Relaxed surfaces of Hf3O (R-3c)

Miller indices refer to the conventional cell with roughly a = 5.6 Å, c = 15.4 Å. A slab's termination, or an adsorbate's site, needn't be the most stable one. Unless it was free, the lattice is the bulk crystal's, which may come from another functional.

A (11-23) slab (48 Hf and 16 O atoms), relaxed in RPBE:
64
Lattice="9.7688 0 0 -3.2563 11.7818 0 0 0 24.9036" pbc="T T F"
O 6.515 5.043 7.733
O 0.056 2.688 8.502
Hf 6.613 6.957 8.527
O -1.589 8.613 8.522
Hf 1.634 1.122 8.638
Hf 4.919 1.09 8.615
Hf 8.169 1.073 8.67
Hf -0.003 7.017 8.685
Hf 3.257 7.023 8.662
Hf 8.141 4.272 8.828
Hf 4.941 4.356 8.94
Hf 1.561 4.292 9.021
Hf -0.063 10.196 9.011
Hf 3.262 10.254 8.966
Hf 6.55 10.236 9.063
O 3.242 0.429 9.976
O 1.587 6.294 10.006
Hf 6.528 2.467 10.937
Hf -0.01 2.441 10.986
Hf 3.29 2.471 10.981
Hf 4.863 8.337 10.981
Hf -1.622 8.36 11.002
Hf 1.637 8.362 10.996
O 4.884 4.064 11.184
O 3.266 9.948 11.204
Hf 3.238 5.625 11.399
Hf 6.508 5.667 11.422
Hf -1.592 11.537 11.443
Hf 1.632 11.531 11.384
Hf -0.012 5.613 11.457
Hf 4.865 11.541 11.458
O 6.509 7.661 12.428
O 8.144 1.789 12.475
Hf 4.896 3.837 13.446
Hf 6.532 9.691 13.445
Hf 1.647 3.825 13.505
Hf 8.145 3.782 13.482
Hf -0.004 9.701 13.519
Hf 3.22 9.695 13.461
O 0 5.385 13.72
O -1.637 11.284 13.7
Hf 0.021 1.113 13.923
Hf 3.248 1.087 13.907
Hf 6.507 1.09 13.901
Hf 1.594 6.979 13.923
Hf 4.895 7.008 13.917
Hf -1.643 6.983 13.966
O 3.298 3.156 14.898
O 1.642 9.021 14.928
Hf 4.847 10.996 15.841
Hf 3.324 5.158 15.883
Hf -1.634 10.977 15.937
Hf 1.691 11.035 15.893
Hf -0.057 5.093 15.964
Hf 6.513 5.177 16.076
Hf 1.628 2.427 16.242
Hf 4.888 2.433 16.219
Hf 6.485 8.377 16.234
Hf 3.25 8.328 16.265
Hf -0.034 8.36 16.288
O 6.474 0.837 16.382
Hf 8.04 2.492 16.376
O 4.829 6.762 16.402
O 8.139 4.407 17.17

A (11-23) slab with H added as an adsorbate (1 H, 48 Hf and 16 O atoms), relaxed in RPBE with the first 33 atoms held:
65
Lattice="9.7688 0 0 -3.2563 11.7818 0 0 0 24.9036" pbc="T T F"
O 6.515 5.043 6.483
O 0.056 2.688 7.252
Hf 6.613 6.957 7.277
O -1.589 8.613 7.272
Hf 1.634 1.122 7.388
Hf 4.919 1.09 7.365
Hf 8.169 1.073 7.42
Hf -0.003 7.017 7.435
Hf 3.257 7.023 7.412
Hf 8.141 4.272 7.578
Hf 4.941 4.356 7.69
Hf 3.262 10.254 7.716
Hf 1.561 4.292 7.771
Hf -0.063 10.196 7.761
Hf 6.55 10.236 7.813
O 3.242 0.429 8.726
O 1.587 6.294 8.756
Hf -0.01 2.441 9.736
Hf 3.29 2.471 9.731
Hf 6.528 2.467 9.687
Hf 4.863 8.337 9.731
Hf 1.637 8.362 9.746
Hf -1.622 8.36 9.752
O 4.884 4.064 9.934
O 3.266 9.948 9.954
Hf 3.238 5.625 10.149
Hf 1.632 11.531 10.134
Hf -0.012 5.613 10.207
Hf 6.508 5.667 10.172
Hf -1.592 11.537 10.193
Hf 4.865 11.541 10.208
O 8.144 1.789 11.225
O 6.509 7.661 11.178
Hf 4.898 3.837 12.195
Hf 8.148 3.783 12.234
Hf 3.21 9.691 12.21
Hf 6.53 9.686 12.202
Hf 1.648 3.826 12.252
Hf -0.003 9.7 12.255
O -1.638 11.286 12.449
O -0.001 5.385 12.468
Hf 0.028 1.112 12.669
Hf 3.253 1.088 12.652
Hf 6.516 1.089 12.652
Hf -1.641 6.984 12.72
Hf 1.599 6.97 12.663
Hf 4.888 7.009 12.661
O 3.299 3.152 13.652
O 1.633 9.013 13.682
Hf 3.329 5.161 14.625
Hf 1.691 11.039 14.636
Hf 4.837 10.983 14.578
Hf -0.054 5.095 14.713
Hf -1.637 10.982 14.659
Hf 6.524 5.176 14.83
Hf 1.635 2.42 14.992
Hf 4.901 2.436 14.967
Hf -0.015 8.349 15.01
Hf 3.242 8.337 15.023
Hf 6.466 8.354 15.007
O 6.491 0.834 15.129
Hf 8.053 2.491 15.133
O 4.838 6.778 15.132
O 8.148 4.406 15.925
H -1.675 9.274 15.949

A (11-23) slab with H added as an adsorbate (1 H, 48 Hf and 16 O atoms), relaxed in RPBE with the first 33 atoms held:
65
Lattice="9.7688 0 0 -3.2563 11.7818 0 0 0 24.9036" pbc="T T F"
O 6.515 5.043 6.483
O 0.056 2.688 7.252
Hf 6.613 6.957 7.277
O -1.589 8.613 7.272
Hf 1.634 1.122 7.388
Hf 4.919 1.09 7.365
Hf 8.169 1.073 7.42
Hf -0.003 7.017 7.435
Hf 3.257 7.023 7.412
Hf 8.141 4.272 7.578
Hf 4.941 4.356 7.69
Hf 3.262 10.254 7.716
Hf 1.561 4.292 7.771
Hf -0.063 10.196 7.761
Hf 6.55 10.236 7.813
O 3.242 0.429 8.726
O 1.587 6.294 8.756
Hf -0.01 2.441 9.736
Hf 3.29 2.471 9.731
Hf 6.528 2.467 9.687
Hf 4.863 8.337 9.731
Hf 1.637 8.362 9.746
Hf -1.622 8.36 9.752
O 4.884 4.064 9.934
O 3.266 9.948 9.954
Hf 3.238 5.625 10.149
Hf 1.632 11.531 10.134
Hf -0.012 5.613 10.207
Hf 6.508 5.667 10.172
Hf -1.592 11.537 10.193
Hf 4.865 11.541 10.208
O 8.144 1.789 11.225
O 6.509 7.661 11.178
Hf 4.898 3.84 12.196
Hf 8.146 3.784 12.231
Hf 3.224 9.696 12.22
Hf 6.525 9.694 12.191
Hf 1.648 3.826 12.253
Hf -0.017 9.702 12.274
O -1.637 11.285 12.443
O -0.002 5.39 12.47
Hf 6.516 1.086 12.65
Hf 0.022 1.111 12.675
Hf 3.247 1.08 12.66
Hf -1.652 6.986 12.712
Hf 1.591 6.981 12.679
Hf 4.894 7.003 12.659
O 3.3 3.15 13.648
O 1.637 9.034 13.658
Hf 3.318 5.152 14.629
Hf 1.686 11.036 14.644
Hf 4.862 10.999 14.592
Hf -0.059 5.102 14.714
Hf -1.66 10.963 14.683
Hf 6.511 5.186 14.822
Hf 1.627 2.422 14.992
Hf 4.887 2.421 14.967
Hf 3.238 8.311 15.029
Hf -0.027 8.357 15.044
Hf 6.477 8.383 14.989
O 6.474 0.836 15.129
Hf 8.038 2.494 15.125
O 4.815 6.774 15.14
O 8.134 4.41 15.915
H 1.634 9.213 16.065

A (11-23) slab with OH added as an adsorbate (1 H, 48 Hf and 17 O atoms), relaxed in RPBE with the first 33 atoms held:
66
Lattice="9.7688 0 0 -3.2563 11.7818 0 0 0 24.9036" pbc="T T F"
O 6.515 5.043 6.483
O 0.056 2.688 7.252
Hf 6.613 6.957 7.277
O -1.589 8.613 7.272
Hf 1.634 1.122 7.388
Hf 4.919 1.09 7.365
Hf 8.169 1.073 7.42
Hf -0.003 7.017 7.435
Hf 3.257 7.023 7.412
Hf 8.141 4.272 7.578
Hf 4.941 4.356 7.69
Hf 3.262 10.254 7.716
Hf 1.561 4.292 7.771
Hf -0.063 10.196 7.761
Hf 6.55 10.236 7.813
O 3.242 0.429 8.726
O 1.587 6.294 8.756
Hf -0.01 2.441 9.736
Hf 3.29 2.471 9.731
Hf 6.528 2.467 9.687
Hf 4.863 8.337 9.731
Hf 1.637 8.362 9.746
Hf -1.622 8.36 9.752
O 4.884 4.064 9.934
O 3.266 9.948 9.954
Hf 3.238 5.625 10.149
Hf 1.632 11.531 10.134
Hf -0.012 5.613 10.207
Hf 6.508 5.667 10.172
Hf -1.592 11.537 10.193
Hf 4.865 11.541 10.208
O 8.144 1.789 11.225
O 6.509 7.661 11.178
Hf 1.647 3.824 12.247
Hf 4.892 3.835 12.192
Hf 8.149 3.787 12.229
Hf 3.216 9.69 12.207
Hf 6.533 9.686 12.218
Hf -0.001 9.697 12.267
O -1.636 11.286 12.44
O -0.001 5.385 12.468
Hf 3.255 1.089 12.646
Hf 6.515 1.095 12.648
Hf 0.029 1.109 12.667
Hf -1.64 6.991 12.742
Hf 1.599 6.965 12.66
Hf 4.886 7.003 12.65
O 3.294 3.145 13.65
O 1.643 9.009 13.668
Hf 3.323 5.154 14.622
Hf -1.609 11.028 14.634
Hf 1.7 11.034 14.623
Hf 4.828 10.983 14.556
Hf -0.057 5.085 14.707
Hf 6.513 5.151 14.801
Hf 1.619 2.411 14.988
Hf 4.891 2.423 14.967
Hf 0.034 8.332 15.036
Hf 3.245 8.328 15.021
Hf 6.449 8.307 15.029
O 6.489 0.83 15.121
Hf 8.052 2.484 15.147
O 4.829 6.762 15.128
O 8.138 4.406 15.923
O -1.656 9.152 16.199
H -1.644 9.41 17.138

A (11-23) slab with OH added as an adsorbate (1 H, 48 Hf and 17 O atoms), relaxed in RPBE with the first 33 atoms held:
66
Lattice="9.7688 0 0 -3.2563 11.7818 0 0 0 24.9036" pbc="T T F"
O 6.515 5.043 6.483
O 0.056 2.688 7.252
Hf 6.613 6.957 7.277
O -1.589 8.613 7.272
Hf 1.634 1.122 7.388
Hf 4.919 1.09 7.365
Hf 8.169 1.073 7.42
Hf -0.003 7.017 7.435
Hf 3.257 7.023 7.412
Hf 8.141 4.272 7.578
Hf 4.941 4.356 7.69
Hf 3.262 10.254 7.716
Hf 1.561 4.292 7.771
Hf -0.063 10.196 7.761
Hf 6.55 10.236 7.813
O 3.242 0.429 8.726
O 1.587 6.294 8.756
Hf -0.01 2.441 9.736
Hf 3.29 2.471 9.731
Hf 6.528 2.467 9.687
Hf 4.863 8.337 9.731
Hf 1.637 8.362 9.746
Hf -1.622 8.36 9.752
O 4.884 4.064 9.934
O 3.266 9.948 9.954
Hf 3.238 5.625 10.149
Hf 1.632 11.531 10.134
Hf -0.012 5.613 10.207
Hf 6.508 5.667 10.172
Hf -1.592 11.537 10.193
Hf 4.865 11.541 10.208
O 8.144 1.789 11.225
O 6.509 7.661 11.178
Hf 4.894 3.841 12.188
Hf 8.135 3.79 12.226
Hf 3.21 9.681 12.2
Hf 6.543 9.699 12.193
Hf 1.643 3.809 12.281
Hf -0.014 9.704 12.275
O -0.005 5.382 12.463
O -1.638 11.283 12.495
Hf 6.515 1.082 12.615
Hf 0.021 1.135 12.69
Hf 3.246 1.079 12.667
Hf -1.637 6.986 12.71
Hf 1.604 6.967 12.675
Hf 4.911 7.011 12.678
O 3.297 3.172 13.667
O 1.635 9.015 13.674
Hf 4.81 10.966 14.545
Hf 3.343 5.171 14.642
Hf 1.708 11.044 14.608
Hf -0.008 5.111 14.707
Hf 6.573 5.172 14.849
Hf -1.629 11.025 14.784
Hf 4.96 2.458 14.927
Hf 8.066 2.483 15.048
Hf 3.25 8.332 15.015
Hf -0.036 8.363 15.039
Hf 6.506 8.368 14.967
O 6.505 0.85 15.097
Hf 1.808 2.336 15.134
O 4.852 6.774 15.155
O 8.239 4.371 15.918
O 1.55 0.658 16.46
H 2.258 0.518 17.115

A (11-23) slab with N added as an adsorbate (48 Hf, 1 N and 16 O atoms), relaxed in RPBE with the first 33 atoms held:
65
Lattice="9.7688 0 0 -3.2563 11.7818 0 0 0 24.9036" pbc="T T F"
O 6.515 5.043 6.483
O 0.056 2.688 7.252
Hf 6.613 6.957 7.277
O -1.589 8.613 7.272
Hf 1.634 1.122 7.388
Hf 4.919 1.09 7.365
Hf 8.169 1.073 7.42
Hf -0.003 7.017 7.435
Hf 3.257 7.023 7.412
Hf 8.141 4.272 7.578
Hf 4.941 4.356 7.69
Hf 3.262 10.254 7.716
Hf 1.561 4.292 7.771
Hf -0.063 10.196 7.761
Hf 6.55 10.236 7.813
O 3.242 0.429 8.726
O 1.587 6.294 8.756
Hf -0.01 2.441 9.736
Hf 3.29 2.471 9.731
Hf 6.528 2.467 9.687
Hf 4.863 8.337 9.731
Hf 1.637 8.362 9.746
Hf -1.622 8.36 9.752
O 4.884 4.064 9.934
O 3.266 9.948 9.954
Hf 3.238 5.625 10.149
Hf 1.632 11.531 10.134
Hf -0.012 5.613 10.207
Hf 6.508 5.667 10.172
Hf -1.592 11.537 10.193
Hf 4.865 11.541 10.208
O 8.144 1.789 11.225
O 6.509 7.661 11.178
Hf 4.864 3.822 12.188
Hf 8.148 3.791 12.229
Hf 3.219 9.709 12.21
Hf 6.526 9.695 12.212
Hf 1.627 3.82 12.302
Hf -0.008 9.693 12.282
O -0.033 5.419 12.511
O -1.633 11.282 12.455
Hf -1.653 6.997 12.642
Hf 4.876 7.012 12.64
Hf 0.016 1.111 12.681
Hf 3.252 1.081 12.681
Hf 6.522 1.113 12.657
Hf 1.615 6.987 12.676
O 3.301 3.121 13.67
O 1.645 9.03 13.706
Hf 3.384 5.164 14.613
Hf 6.498 5.152 14.613
Hf 4.843 10.993 14.587
Hf 1.696 11.064 14.64
Hf -0.115 5.117 14.717
Hf -1.645 10.975 14.683
Hf 8.163 2.414 15.029
Hf 4.926 2.464 15.015
N -1.628 6.725 15.017
Hf -0.032 8.298 15.033
Hf 3.286 8.348 15.01
Hf 6.56 8.282 15.005
O 6.487 0.872 15.125
Hf 1.657 2.487 15.083
O 4.875 6.775 15.142
O 0.003 3.347 15.937

A (11-23) slab (48 Hf and 16 O atoms), relaxed in RPBE with the first 33 atoms held:
64
Lattice="9.7688 0 0 -3.2563 11.7818 0 0 0 24.9036" pbc="T T F"
O 6.515 5.043 6.483
O 0.056 2.688 7.252
Hf 6.613 6.957 7.277
O -1.589 8.613 7.272
Hf 1.634 1.122 7.388
Hf 4.919 1.09 7.365
Hf 8.169 1.073 7.42
Hf -0.003 7.017 7.435
Hf 3.257 7.023 7.412
Hf 8.141 4.272 7.578
Hf 4.941 4.356 7.69
Hf 3.262 10.254 7.716
Hf 1.561 4.292 7.771
Hf -0.063 10.196 7.761
Hf 6.55 10.236 7.813
O 3.242 0.429 8.726
O 1.587 6.294 8.756
Hf -0.01 2.441 9.736
Hf 3.29 2.471 9.731
Hf 6.528 2.467 9.687
Hf 4.863 8.337 9.731
Hf 1.637 8.362 9.746
Hf -1.622 8.36 9.752
O 4.884 4.064 9.934
O 3.266 9.948 9.954
Hf 3.238 5.625 10.149
Hf 1.632 11.531 10.134
Hf -0.012 5.613 10.207
Hf 6.508 5.667 10.172
Hf -1.592 11.537 10.193
Hf 4.865 11.541 10.208
O 8.144 1.789 11.225
O 6.509 7.661 11.178
Hf 4.864 3.819 12.191
Hf 8.151 3.795 12.24
Hf 3.22 9.706 12.209
Hf 6.539 9.697 12.198
Hf 1.624 3.81 12.286
Hf 0.005 9.704 12.278
O -0.025 5.41 12.482
O -1.632 11.285 12.458
Hf 0.013 1.111 12.675
Hf 3.251 1.082 12.67
Hf 6.523 1.11 12.657
Hf -1.626 7.015 12.666
Hf 1.604 6.982 12.673
Hf 4.905 7.021 12.655
O 3.289 3.116 13.665
O 1.649 9.026 13.682
Hf 6.434 5.099 14.583
Hf 3.343 5.157 14.598
Hf 4.861 10.972 14.58
Hf 1.698 11.053 14.645
Hf 0.002 5.076 14.694
Hf -1.632 10.972 14.688
Hf 8.157 2.398 15.044
Hf 4.919 2.459 15.011
Hf 3.268 8.326 15.005
Hf 6.539 8.341 14.982
O 6.479 0.867 15.121
Hf 1.66 2.466 15.09
O 4.861 6.76 15.118
Hf -0.013 8.36 15.066
O -0.005 3.32 15.94

A (11-23) slab with H added as an adsorbate (1 H, 48 Hf and 16 O atoms), relaxed in RPBE with the first 33 atoms held:
65
Lattice="9.7688 0 0 -3.2563 11.7818 0 0 0 24.9036" pbc="T T F"
O 6.515 5.043 6.483
O 0.056 2.688 7.252
Hf 6.613 6.957 7.277
O -1.589 8.613 7.272
Hf 1.634 1.122 7.388
Hf 4.919 1.09 7.365
Hf 8.169 1.073 7.42
Hf -0.003 7.017 7.435
Hf 3.257 7.023 7.412
Hf 8.141 4.272 7.578
Hf 4.941 4.356 7.69
Hf 3.262 10.254 7.716
Hf 1.561 4.292 7.771
Hf -0.063 10.196 7.761
Hf 6.55 10.236 7.813
O 3.242 0.429 8.726
O 1.587 6.294 8.756
Hf -0.01 2.441 9.736
Hf 3.29 2.471 9.731
Hf 6.528 2.467 9.687
Hf 4.863 8.337 9.731
Hf 1.637 8.362 9.746
Hf -1.622 8.36 9.752
O 4.884 4.064 9.934
O 3.266 9.948 9.954
Hf 3.238 5.625 10.149
Hf 1.632 11.531 10.134
Hf -0.012 5.613 10.207
Hf 6.508 5.667 10.172
Hf -1.592 11.537 10.193
Hf 4.865 11.541 10.208
O 8.144 1.789 11.225
O 6.509 7.661 11.178
Hf 4.863 3.822 12.19
Hf 8.153 3.797 12.243
Hf 3.209 9.706 12.207
Hf 6.536 9.692 12.206
Hf 1.624 3.811 12.285
Hf 0.006 9.702 12.264
O -0.026 5.408 12.484
O -1.631 11.286 12.457
Hf 4.897 7.021 12.648
Hf 0.015 1.106 12.676
Hf 3.254 1.081 12.665
Hf 6.529 1.109 12.659
Hf -1.625 7.017 12.672
Hf 1.609 6.972 12.662
O 3.289 3.111 13.665
O 1.645 9.014 13.682
Hf 6.438 5.095 14.582
Hf 3.343 5.156 14.595
Hf 4.853 10.962 14.571
Hf 1.697 11.052 14.642
Hf 0.011 5.072 14.698
Hf -1.634 10.978 14.664
Hf 8.161 2.395 15.045
Hf 4.923 2.457 15.01
Hf 0.009 8.339 15.028
Hf 3.266 8.331 15.01
Hf 6.521 8.313 15.007
O 6.489 0.862 15.118
Hf 1.665 2.455 15.09
O 4.873 6.769 15.105
O 0.001 3.313 15.94
H -1.643 9.26 15.956

A (11-23) slab with H added as an adsorbate (1 H, 48 Hf and 16 O atoms), relaxed in RPBE with the first 33 atoms held:
65
Lattice="9.7688 0 0 -3.2563 11.7818 0 0 0 24.9036" pbc="T T F"
O 6.515 5.043 6.483
O 0.056 2.688 7.252
Hf 6.613 6.957 7.277
O -1.589 8.613 7.272
Hf 1.634 1.122 7.388
Hf 4.919 1.09 7.365
Hf 8.169 1.073 7.42
Hf -0.003 7.017 7.435
Hf 3.257 7.023 7.412
Hf 8.141 4.272 7.578
Hf 4.941 4.356 7.69
Hf 3.262 10.254 7.716
Hf 1.561 4.292 7.771
Hf -0.063 10.196 7.761
Hf 6.55 10.236 7.813
O 3.242 0.429 8.726
O 1.587 6.294 8.756
Hf -0.01 2.441 9.736
Hf 3.29 2.471 9.731
Hf 6.528 2.467 9.687
Hf 4.863 8.337 9.731
Hf 1.637 8.362 9.746
Hf -1.622 8.36 9.752
O 4.884 4.064 9.934
O 3.266 9.948 9.954
Hf 3.238 5.625 10.149
Hf 1.632 11.531 10.134
Hf -0.012 5.613 10.207
Hf 6.508 5.667 10.172
Hf -1.592 11.537 10.193
Hf 4.865 11.541 10.208
O 8.144 1.789 11.225
O 6.509 7.661 11.178
Hf 4.863 3.822 12.19
Hf 8.149 3.796 12.242
Hf 3.224 9.707 12.219
Hf 6.534 9.702 12.193
Hf 1.622 3.81 12.282
Hf -0.006 9.706 12.281
O -1.628 11.285 12.447
O -0.027 5.413 12.482
Hf 4.902 7.017 12.646
Hf 0.013 1.108 12.68
Hf 3.25 1.074 12.673
Hf 6.53 1.106 12.656
Hf -1.632 7.017 12.666
Hf 1.599 6.984 12.681
O 3.287 3.11 13.661
O 1.644 9.041 13.66
Hf 6.423 5.106 14.578
Hf 3.335 5.152 14.591
Hf 4.884 10.972 14.573
Hf 0.002 5.076 14.697
Hf -1.659 10.959 14.682
Hf 1.696 11.055 14.653
Hf 4.912 2.449 15.008
Hf 8.15 2.396 15.043
Hf 3.253 8.306 15.023
Hf 6.521 8.35 14.992
O 6.472 0.868 15.125
Hf 1.653 2.46 15.085
O 4.842 6.77 15.112
Hf -0.01 8.357 15.059
O -0.013 3.321 15.936
H 1.658 9.209 16.07

A (11-23) slab (48 Hf and 16 O atoms), relaxed in r2SCAN:
64
Lattice="9.6521 0 0 -3.2174 11.6193 0 0 0 24.7799" pbc="T T F"
O 6.433 4.981 7.733
O 0.048 2.658 8.523
Hf 6.532 6.871 8.497
O -1.578 8.507 8.538
Hf 1.619 1.115 8.623
Hf 4.854 1.079 8.598
Hf 8.073 1.067 8.648
Hf 3.213 6.931 8.643
Hf -0.003 6.931 8.665
Hf 8.044 4.229 8.812
Hf 4.878 4.302 8.921
Hf 3.223 10.121 8.944
Hf 1.537 4.248 8.995
Hf -0.065 10.07 8.993
Hf 6.48 10.106 9.034
O 3.204 0.437 9.946
O 1.567 6.222 9.971
Hf -0.018 2.421 10.939
Hf 3.255 2.448 10.939
Hf 6.449 2.452 10.903
Hf 4.804 8.238 10.946
Hf -1.611 8.256 10.954
Hf 1.621 8.259 10.952
O 4.825 4.022 11.138
O 3.227 9.824 11.153
Hf 3.198 5.561 11.346
Hf 1.615 11.384 11.332
Hf -0.004 5.555 11.412
Hf 6.422 5.604 11.375
Hf -1.567 11.397 11.4
Hf 4.8 11.398 11.413
O 8.046 1.781 12.412
O 6.432 7.574 12.368
Hf 8.056 3.75 13.405
Hf 1.628 3.794 13.434
Hf 4.83 3.799 13.368
Hf -0.006 9.59 13.447
Hf 3.175 9.577 13.38
Hf 6.461 9.576 13.367
O 0.001 5.333 13.642
O -1.618 11.15 13.627
Hf 0.022 1.117 13.834
Hf 3.205 1.096 13.828
Hf 6.437 1.099 13.826
Hf 1.571 6.906 13.84
Hf 4.844 6.933 13.84
Hf -1.623 6.902 13.877
O 3.259 3.132 14.809
O 1.622 8.918 14.833
Hf 4.781 10.867 15.746
Hf 3.289 5.106 15.785
Hf -1.614 10.853 15.836
Hf 1.674 10.903 15.787
Hf -0.052 5.052 15.859
Hf 6.435 5.126 15.968
Hf 1.613 2.424 16.137
Hf 4.829 2.423 16.115
Hf 6.405 8.288 16.132
O 6.404 0.848 16.242
Hf 3.207 8.24 16.157
Hf -0.028 8.276 16.182
Hf 7.947 2.484 16.283
O 4.778 6.696 16.257
O 8.045 4.373 17.047

A (11-23) slab with H added as an adsorbate (1 H, 48 Hf and 16 O atoms), relaxed in r2SCAN with the first 33 atoms held:
65
Lattice="9.6521 0 0 -3.2174 11.6193 0 0 0 24.7799" pbc="T T F"
O 6.433 4.981 6.483
Hf 6.532 6.871 7.247
Hf 4.854 1.079 7.348
O 0.048 2.658 7.273
O -1.578 8.507 7.288
Hf 1.619 1.115 7.373
Hf 8.073 1.067 7.398
Hf -0.003 6.931 7.415
Hf 3.213 6.931 7.393
Hf 8.044 4.229 7.562
Hf 1.537 4.248 7.745
Hf 4.878 4.302 7.671
Hf -0.065 10.07 7.743
Hf 3.223 10.121 7.694
Hf 6.48 10.106 7.784
O 3.204 0.437 8.696
O 1.567 6.222 8.721
Hf -0.018 2.421 9.689
Hf 3.255 2.448 9.689
Hf 6.449 2.452 9.653
Hf 4.804 8.238 9.696
Hf -1.611 8.256 9.704
Hf 1.621 8.259 9.702
O 4.825 4.022 9.888
O 3.227 9.824 9.903
Hf 3.198 5.561 10.096
Hf 6.422 5.604 10.125
Hf -1.567 11.397 10.15
Hf 1.615 11.384 10.082
Hf -0.004 5.555 10.162
Hf 4.8 11.398 10.163
O 6.432 7.574 11.118
O 8.046 1.781 11.162
Hf 4.833 3.8 12.118
Hf 3.165 9.573 12.129
Hf 6.46 9.57 12.122
Hf 8.058 3.749 12.157
Hf 1.628 3.796 12.18
Hf -0.004 9.589 12.182
O -0.002 5.332 12.39
O -1.617 11.151 12.374
Hf 0.03 1.115 12.577
Hf 3.21 1.097 12.573
Hf 6.446 1.095 12.575
Hf -1.621 6.901 12.629
Hf 1.574 6.897 12.582
Hf 4.836 6.935 12.586
O 3.26 3.128 13.562
O 1.612 8.91 13.586
Hf 3.294 5.108 14.527
Hf 1.676 10.906 14.533
Hf 4.776 10.853 14.481
Hf -0.051 5.055 14.608
Hf -1.623 10.861 14.553
Hf 6.443 5.126 14.726
Hf 1.615 2.419 14.886
Hf 4.843 2.425 14.864
Hf 3.197 8.245 14.915
Hf -0.014 8.262 14.901
Hf 6.382 8.261 14.907
O 6.418 0.845 14.985
Hf 7.956 2.48 15.036
O 4.78 6.706 14.993
O 8.052 4.369 15.801
H -1.656 9.169 15.816

A (11-23) slab with H added as an adsorbate (1 H, 48 Hf and 16 O atoms), relaxed in r2SCAN with the first 33 atoms held:
65
Lattice="9.6521 0 0 -3.2174 11.6193 0 0 0 24.7799" pbc="T T F"
O 6.433 4.981 6.483
Hf 6.532 6.871 7.247
Hf 4.854 1.079 7.348
O 0.048 2.658 7.273
O -1.578 8.507 7.288
Hf 1.619 1.115 7.373
Hf 8.073 1.067 7.398
Hf -0.003 6.931 7.415
Hf 3.213 6.931 7.393
Hf 8.044 4.229 7.562
Hf 1.537 4.248 7.745
Hf 4.878 4.302 7.671
Hf -0.065 10.07 7.743
Hf 3.223 10.121 7.694
Hf 6.48 10.106 7.784
O 3.204 0.437 8.696
O 1.567 6.222 8.721
Hf -0.018 2.421 9.689
Hf 3.255 2.448 9.689
Hf 6.449 2.452 9.653
Hf 4.804 8.238 9.696
Hf -1.611 8.256 9.704
Hf 1.621 8.259 9.702
O 4.825 4.022 9.888
O 3.227 9.824 9.903
Hf 3.198 5.561 10.096
Hf 6.422 5.604 10.125
Hf -1.567 11.397 10.15
Hf 1.615 11.384 10.082
Hf -0.004 5.555 10.162
Hf 4.8 11.398 10.163
O 6.432 7.574 11.118
O 8.046 1.781 11.162
Hf 4.833 3.803 12.118
Hf 3.178 9.579 12.138
Hf 6.454 9.579 12.113
Hf 1.629 3.797 12.181
Hf 8.056 3.751 12.155
Hf -0.017 9.59 12.204
O -0.001 5.338 12.393
O -1.617 11.15 12.37
Hf 0.023 1.115 12.585
Hf 3.205 1.089 12.581
Hf 6.447 1.094 12.574
Hf -1.631 6.905 12.622
Hf 1.568 6.909 12.597
Hf 4.843 6.929 12.585
O 3.261 3.126 13.557
O 1.617 8.929 13.566
Hf 3.283 5.102 14.53
Hf 1.668 10.902 14.542
Hf 4.797 10.87 14.496
Hf -0.055 5.061 14.61
Hf -1.644 10.838 14.581
Hf 6.431 5.137 14.719
Hf 1.609 2.419 14.886
Hf 4.828 2.412 14.862
Hf 3.2 8.225 14.922
Hf -0.029 8.27 14.936
Hf 6.397 8.293 14.891
O 6.404 0.85 14.989
Hf 7.943 2.489 15.029
O 4.764 6.705 14.999
O 8.039 4.378 15.795
H 1.612 9.131 15.945

A (11-23) slab with OH added as an adsorbate (1 H, 48 Hf and 17 O atoms), relaxed in r2SCAN with the first 33 atoms held:
66
Lattice="9.6521 0 0 -3.2174 11.6193 0 0 0 24.7799" pbc="T T F"
O 6.433 4.981 6.483
Hf 6.532 6.871 7.247
Hf 4.854 1.079 7.348
O 0.048 2.658 7.273
O -1.578 8.507 7.288
Hf 1.619 1.115 7.373
Hf 8.073 1.067 7.398
Hf -0.003 6.931 7.415
Hf 3.213 6.931 7.393
Hf 8.044 4.229 7.562
Hf 1.537 4.248 7.745
Hf 4.878 4.302 7.671
Hf -0.065 10.07 7.743
Hf 3.223 10.121 7.694
Hf 6.48 10.106 7.784
O 3.204 0.437 8.696
O 1.567 6.222 8.721
Hf -0.018 2.421 9.689
Hf 3.255 2.448 9.689
Hf 6.449 2.452 9.653
Hf 4.804 8.238 9.696
Hf -1.611 8.256 9.704
Hf 1.621 8.259 9.702
O 4.825 4.022 9.888
O 3.227 9.824 9.903
Hf 3.198 5.561 10.096
Hf 6.422 5.604 10.125
Hf -1.567 11.397 10.15
Hf 1.615 11.384 10.082
Hf -0.004 5.555 10.162
Hf 4.8 11.398 10.163
O 6.432 7.574 11.118
O 8.046 1.781 11.162
Hf 4.826 3.799 12.115
Hf 3.172 9.573 12.127
Hf 6.463 9.571 12.139
Hf 1.627 3.794 12.177
Hf 8.06 3.753 12.154
Hf -0.003 9.587 12.197
O -0.001 5.332 12.391
O -1.616 11.152 12.369
Hf 0.03 1.112 12.574
Hf 3.212 1.098 12.568
Hf 6.443 1.104 12.572
Hf -1.621 6.908 12.649
Hf 1.574 6.894 12.579
Hf 4.835 6.929 12.576
O 3.254 3.121 13.561
O 1.624 8.907 13.575
Hf 3.284 5.102 14.524
Hf -1.594 10.903 14.536
Hf 1.683 10.902 14.519
Hf 4.764 10.858 14.46
Hf -0.054 5.045 14.605
Hf 6.43 5.104 14.7
Hf 1.596 2.406 14.883
Hf 4.831 2.412 14.864
Hf 3.202 8.238 14.914
Hf 6.373 8.222 14.923
Hf 0.028 8.251 14.926
O 6.415 0.842 14.982
O 4.772 6.694 14.985
Hf 7.954 2.48 15.055
O 8.041 4.376 15.802
O -1.638 9.074 16.048
H -1.623 9.339 16.977
